Relaxed point defects in PbMn2O6 (P-31m)

Each is one defect in a periodic cell, named by the atoms that it adds and removes. Nearby atoms may have rearranged, and its site needn't be the most stable one. Unless it was free, the lattice is the bulk crystal's, which may come from another functional.

One O vacancy (Mn24O71Pb12), relaxed in r2SCAN+U:
107
Lattice="4.9299 -8.5466 4.5717 4.9299 8.5466 4.5717 -19.7333 0 -4.5568" pbc="T T T"
Pb -19.563 0 -4.441
O -14.128 -4.249 -1.271
O -11.434 -2.71 -1.256
O -8.963 -1.555 -1.27
O -11.655 0 -1.259
O -6.725 0 -1.265
O -13.904 1.554 -1.25
O -8.963 1.555 -1.27
O -11.434 2.709 -1.256
O -14.128 4.249 -1.271
O -13.904 -1.554 -1.25
Pb -12.347 -4.261 0.005
Pb -14.79 0 0.013
Pb -9.862 0 0.011
Pb -4.924 0 0.013
Pb -12.347 4.261 0.005
O -8.312 -5.847 1.245
O -10.553 -4.307 1.241
O -8.301 -2.717 1.212
O -10.769 -1.583 1.232
O -8.069 0 1.25
O -10.769 1.583 1.232
O -8.301 2.717 1.213
O -10.553 4.307 1.241
O -8.312 5.847 1.245
O -10.821 -7.003 1.266
O -13.242 -5.849 1.276
O -5.607 -4.264 1.259
O -13.229 -2.705 1.263
O -3.398 -2.69 1.278
O -0.981 -1.661 1.277
O -5.828 -1.545 1.271
O -12.982 0 1.262
O -3.136 0 1.287
O -5.828 1.544 1.271
O -0.981 1.66 1.277
O -13.229 2.705 1.263
O -3.398 2.69 1.278
O -5.608 4.264 1.259
O -13.242 5.848 1.276
O -10.821 7.002 1.267
Mn -7.402 -7.124 2.287
Mn -9.856 -5.709 2.268
Mn -4.934 -5.695 2.282
Mn -9.862 -2.866 2.263
Mn -0.043 -2.867 2.288
Mn -4.957 -2.84 2.308
Mn -12.304 -1.405 2.309
Mn -7.423 -1.437 2.286
Mn -2.479 -1.434 2.315
Mn -12.304 1.405 2.309
Mn -7.423 1.437 2.286
Mn -2.479 1.434 2.315
Mn -4.957 2.84 2.308
Mn -9.862 2.865 2.264
Mn -0.043 2.866 2.288
Mn -9.856 5.709 2.268
Mn -4.934 5.694 2.283
Mn -7.402 7.124 2.287
Mn 2.485 -1.528 2.368
Mn 2.485 1.528 2.368
O 0.922 -6.996 3.328
O -1.557 -5.852 3.317
O 3.384 -5.824 3.309
O -4.269 -4.278 3.32
O 0.683 -4.287 3.325
O -6.525 -2.719 3.328
O -8.963 -1.626 3.26
O 0.863 -1.5 3.253
O -1.777 0 3.324
O 3.091 0 3.253
O 0.863 1.499 3.253
O -8.963 1.625 3.26
O -6.525 2.719 3.328
O -4.269 4.278 3.32
O 0.684 4.286 3.325
O 3.384 5.823 3.308
O -1.557 5.852 3.316
O 0.922 6.995 3.328
O -1.581 -2.733 3.357
O 3.382 -2.721 3.353
O -4.061 -1.566 3.361
O -6.813 0 3.383
O -4.061 1.566 3.36
O -1.581 2.733 3.357
O 3.382 2.722 3.353
Pb -2.468 -4.291 4.57
Pb 2.445 -4.344 4.604
Pb -4.949 0 4.567
Pb -0.015 0 4.603
Pb -2.468 4.291 4.57
Pb 2.445 4.344 4.604
O 4.26 -4.254 5.828
O 1.564 -2.717 5.804
O -0.913 -1.572 5.816
O 4.042 -1.554 5.813
O -3.15 0 5.827
O 1.806 0 5.799
O -0.913 1.572 5.816
O 4.042 1.554 5.813
O 1.564 2.717 5.804
O 4.26 4.253 5.828
Mn 2.468 -1.427 6.848
Mn 2.468 1.426 6.848
Mn 4.951 -2.829 6.861
Mn 4.951 2.828 6.862
O 8.134 0 7.87
